Relaxed crystal structures

RbNi2F6 (Fd-3m), relaxed in r2SCAN:
{"group": "Fd-3m", "origin": 2, "cell": {"a": 10.025}, "sites": [["Rb", "8a", 0.125, 0.125, 0.125], ["Ni", "16d", 0.5, 0.5, 0.5], ["F", "48f", 0.4287, 0.125, 0.125]]}

Rb2IrF6 (P-3m1), relaxed in r2SCAN:
{"group": "P-3m1", "cell": {"a": 5.952, "c": 4.767}, "sites": [["Rb", "2d", "1/3", "2/3", 0.2887], ["Ir", "1a", 0, 0, 0], ["F", "6i", 0.1581, 0.8419, 0.7756]]}

Rb2CeF6 (Cmcm), no spin, relaxed in r2SCAN:
{"group": "Cmcm", "cell": {"a": 6.905, "b": 12.054, "c": 7.502}, "sites": [["Rb", "8f", 0, 0.157, 0.0012], ["Ce", "4c", 0, 0.4507, 0.25], ["F", "8f", 0, 0.3974, 0.5433], ["F", "8g", 0.1942, 0.3022, 0.25], ["F", "8g", 0.2031, 0.0124, 0.25]]}

Tl2NpF6 (C2/c), relaxed in r2SCAN:
{"group": "C2/c", "cell": {"a": 7.001, "b": 11.887, "c": 7.52, "beta": 87.42}, "sites": [["Tl", "8f", -0.0195, 0.1567, 0.0048], ["Np", "4e", 0, 0.4546, 0.25], ["F", "8f", 0.0445, 0.3987, 0.5417], ["F", "8f", 0.1899, 0.3047, 0.2148], ["F", "8f", 0.2906, 0.5202, 0.2865]]}

Ba2CoF6 (Cmce), relaxed in r2SCAN:
{"group": "Cmce", "cell": {"a": 16.259, "b": 5.768, "c": 5.779}, "sites": [["Ba", "8d", 0.349, 0, 0], ["Co", "4a", 0, 0, 0], ["F", "8d", 0.1199, 0, 0], ["F", "8e", 0.25, 0.2485, 0.25], ["F", "8f", 0, 0.1983, 0.6992]]}
